Computed properties of Hf4RhCd (P4/mmm)

This crystal was derived from Hf4RhIn (P4/mmm; itself a constructed crystal) by replacing In by Cd.

How was it computed?
r2SCAN: meta-GGA DFT (our DFT code), gave the structure
HSE06: hybrid DFT (our DFT code), relaxed for itself

Computing times, on virtual CPUs of a shared AMD EPYC server
Method | k-points | One run
r2SCAN (our DFT code) | 11×11×3 | 46 s on 1 CPU
TPSS (VASP) | 11×11×3 | not given
HSE06 (our DFT code) | 9×9×3 | 44 s on 6 CPUs
PBEsol+DMFT (w2dynamics) | 12×12×4 | not given
One run is the wall time to compute the 6-atom cell from scratch, at fixed geometry with those k-points, plus any analysis of its bands, orbitals and charges, which differs between methods. DMFT's k-points and times are for primitive cells, which can have fewer atoms, and one run covers its bands and all the iterations of its loop.

The plasma energy is the unscreened one, from the bands' slopes on the Fermi surface, which was sampled on a fine grid of its own, and not on the k-mesh. It is not the plasmon's energy, which is shifted by transitions between bands. Among metals that have been measured, Drude fits to optical data mostly come within 10% of such values for simple and noble metals. They are up to about 40% lower for transition metals and their compounds, and lower still for strongly correlated ones. The mean over directions is a root mean square, and can be far from the value in any one direction: here the values in the basal plane and along c differ by a factor of up to 1.8. Spin-orbit coupling can matter with Hf: in tests on metals with 5d elements, it lowered the plasma energy by 5% typically and 17% at most. The resistivity is only the part that phonons cause in a perfect, ordered crystal, by the Boltzmann equation with harmonic phonons and no thermal expansion. In tests, half of 74 compounds measured 1.1 to 2 times r2SCAN's value, or 1.2 to 2.1 times PBEsol's, in part from their defects. A quarter measured more, carbides often several times as much, and a few about a third less than was computed. Spin-orbit coupling is left out, and can matter with Hf: in tests with Ta, W, Re, Ir and Pt, leaving it out put the resistivity 4 to 36% low. The mean over directions is the inverse of the mean conductivity, and is near a polycrystal's value. HSE06 tends to make a metal's bands too wide and its moments too large, so a GGA is often nearer to measurement.

Where are the atoms?
data_Hf4RhCd
_symmetry_space_group_name_H-M 'P4/mmm'
_symmetry_Int_Tables_number 123
_cell_length_a 3.249
_cell_length_b 3.249
_cell_length_c 11.459
_cell_angle_alpha 90
_cell_angle_beta 90
_cell_angle_gamma 90
loop_
_atom_site_label
_atom_site_fract_x
_atom_site_fract_y
_atom_site_fract_z
Rh1 0 0 0
Cd1 0.5 0.5 0.5
Hf1 0 0 0.3202
Hf2 0.5 0.5 0.1435

What is known of its stability?
At 0 K, r2SCAN finds no imaginary vibration in a supercell of 192 atoms.

What does the calculation predict?
Property | r2SCAN | HSE06
Formation energy (eV/atom) | −0.380 | −0.427
Volume per atom (Å³) | 20.16 | 20.37
Resistivity from phonons at 300 K (mean over directions), in μΩ cm | 31.9 | n/a
Drude plasma energy (mean over directions), in eV | 3.80 | n/a

It has no band gap in r2SCAN. It has none in HSE06 either. Dynamical mean-field theory (PBEsol+DMFT in w2dynamics; U = 4.5 eV and J = 0.67 eV on Rh d) describes the paramagnet at 600 K. Such results depend on U and J. The paramagnet is a Fermi liquid. It has a mass enhancement of 1.0 and no large unscreened d moment.